Relaxed surfaces of Ni4B3 (C2/c)

Miller indices refer to the conventional cell with roughly a = 6.4 Å, b = 4.8 Å, c = 7.8 Å, beta = 103.3°. A slab's termination, or an adsorbate's site, needn't be the most stable one. Unless it was free, the lattice is the bulk crystal's, which may come from another functional.

A (001) slab (12 B and 16 Ni atoms), relaxed in r2SCAN with the first 11 atoms held:
28
Lattice="3.9781 0 0 -1.0151 3.8464 0 0 0 28.1112" pbc="T T F"
Ni 1.208 3.68 11.232
Ni 3.227 2.097 11.298
B 1.25 1.636 11.723
Ni 0.16 0.313 12.857
B 2.173 0.896 13.173
Ni 1.108 2.648 13.488
B 3.124 0.193 14.623
Ni 3.065 2.222 15.048
Ni 1.132 0.673 15.114
B 1.073 2.703 15.54
Ni 3.09 0.248 16.674
B -0.651 3.183 7.121
Ni 0.285 1.338 7.446
Ni 1.314 3.649 7.587
B 2.292 1.83 7.706
Ni -0.676 3.131 9.091
B 3.251 1.042 9.327
Ni 1.33 1.616 9.656
B 0.225 0.314 10.814
B 2.03 1.993 17.005
Ni 0.064 2.6 17.279
B 3.032 1.289 18.462
Ni 1.072 0.832 18.697
Ni 2.029 3.098 18.976
B 0.053 2.635 19.315
Ni 3.031 1.334 20.495
B 1.074 1.839 20.632
Ni 0.096 3.65 20.932

A (11-1) slab (18 B and 24 Ni atoms), relaxed in r2SCAN:
42
Lattice="3.9781 0 0 0.2379 8.1585 0 0 0 23.6553" pbc="T T F"
Ni 1.917 3.165 7.084
Ni 3.908 1.616 7.27
Ni 2.029 5.738 7.266
B 3.986 6.329 7.476
B 1.956 1.261 7.616
B 3.142 7.884 7.635
Ni 3.963 4.386 8.064
Ni 1.148 7.813 8.223
B 2.992 2.68 8.677
B 1.987 4.271 8.756
B 1.05 5.907 9.01
Ni 0.988 2.373 9.367
Ni 3.054 6.444 9.366
Ni 2.93 0.779 9.475
Ni 0.969 4.63 10.559
Ni 2.921 3.015 10.74
Ni 1.049 7.1 10.758
B 3.027 7.658 11.049
B 1.877 1.14 11.214
B 0.929 2.741 11.378
Ni 2.965 5.753 11.803
Ni 3.894 1.039 11.852
B 1.951 4.051 12.277
B 1.003 5.652 12.441
B 4.07 7.292 12.606
Ni 3.938 3.777 12.915
Ni 2.069 7.85 12.898
Ni 1.911 2.162 13.096
Ni 3.929 6.013 14.181
Ni 3.805 0.348 14.289
Ni 1.893 4.419 14.288
B 1.83 0.885 14.645
B 0.894 2.521 14.899
B 3.867 4.112 14.978
Ni 1.971 7.138 15.432
Ni 2.896 2.406 15.591
B 0.925 5.531 16.04
B 3.954 7.066 16.021
B 2.873 0.463 16.179
Ni 0.852 1.054 16.389
Ni 2.951 5.176 16.385
Ni 0.964 3.627 16.571

A (110) slab (18 B and 24 Ni atoms), relaxed in r2SCAN:
42
Lattice="3.9781 0 0 1.253 7.6935 0 0 0 24.3928" pbc="T T F"
Ni 1.227 5.794 7.121
B 3.959 0.115 7.294
Ni 3.025 3.504 7.338
Ni 0.939 1.871 7.506
Ni 3.216 7.33 7.645
B 2.918 1.464 7.737
B 1.022 3.886 7.737
B 4.082 5.225 8.632
B 2.093 2.794 8.946
Ni 1.183 7.086 9.213
Ni 2.151 4.833 9.253
Ni 4.095 3.183 9.521
B 3.163 6.589 9.567
Ni 1.941 0.95 9.75
Ni 4.164 5.295 10.806
B 4.213 7.347 11.006
Ni 2.072 3.031 11.068
Ni 3.973 1.385 11.358
Ni 2.229 6.803 11.438
B 4.048 3.419 11.586
B 2.003 1.001 11.865
B 3.146 4.762 12.528
B 1.101 2.344 12.807
Ni 1.176 4.379 13.035
Ni 4.173 6.654 12.955
Ni 3.077 2.732 13.325
B 2.189 6.11 13.387
Ni 0.984 0.468 13.587
Ni 3.208 4.813 14.643
B 3.238 6.868 14.826
Ni 1.053 2.58 14.872
Ni 2.997 0.931 15.14
Ni 1.241 6.371 15.18
B 3.055 2.969 15.447
B 1.066 0.538 15.761
B 4.126 1.878 16.656
B 2.23 4.299 16.656
Ni 3.186 6.127 16.748
Ni 4.21 3.892 16.887
Ni 2.124 2.26 17.055
B 1.19 5.648 17.099
Ni 5.175 7.663 17.272

A (11-2) slab (24 B and 32 Ni atoms), relaxed in r2SCAN:
56
Lattice="3.9781 0 0 -0.7773 10.1745 0 0 0 25.8279" pbc="T T F"
Ni 1.938 4.518 7.201
Ni 0.021 5.941 7.779
Ni -0.065 3.142 7.86
B 2.032 6.305 8.049
B 0.99 7.711 7.989
Ni 2.988 8.104 8.232
B 1.95 2.898 8.303
B 2.919 1.468 8.814
B 2.975 4.606 8.839
Ni 1.04 9.424 9.08
B 2.996 10.045 9.086
Ni 0.91 1.551 9.374
Ni 1.002 4.452 9.656
Ni 0.94 7.092 9.927
Ni 2.947 3.051 10.214
Ni 2.939 5.627 10.618
Ni 2.971 8.558 10.613
B 0.841 0.094 10.793
Ni 2.807 0.683 10.883
B 1.024 8.722 11.243
B 0.941 5.591 11.301
B 1.86 4.009 11.693
B 1.973 7.137 11.679
Ni 0.815 1.828 12.007
B 2.793 2.435 12.122
Ni -0.091 4.168 12.366
Ni -0.033 7.085 12.382
Ni -0.063 9.627 12.745
Ni 1.929 5.633 13.083
Ni 1.898 8.175 13.446
Ni 2.734 0.918 13.462
B -0.15 2.651 13.706
Ni 1.828 3.257 13.821
B 0.782 1.076 14.135
B -0.108 8.123 14.149
B 0.924 9.669 14.527
B 0.842 6.539 14.585
Ni -0.164 4.402 14.945
B 1.802 4.992 15.034
Ni 2.873 6.702 15.215
Ni 2.904 9.633 15.21
Ni 3.674 2.034 15.614
Ni 0.926 8.168 15.901
Ni 1.641 0.633 16.172
Ni 1.732 3.535 16.454
B 2.848 5.215 16.742
Ni 0.826 5.836 16.747
B 3.646 0.48 16.989
B -0.277 3.618 17.014
B 0.693 2.188 17.525
Ni 2.855 7.156 17.596
B 0.875 7.549 17.839
B -0.166 8.955 17.778
Ni 2.708 1.943 17.967
Ni 1.845 9.319 18.049
Ni 0.705 0.567 18.627
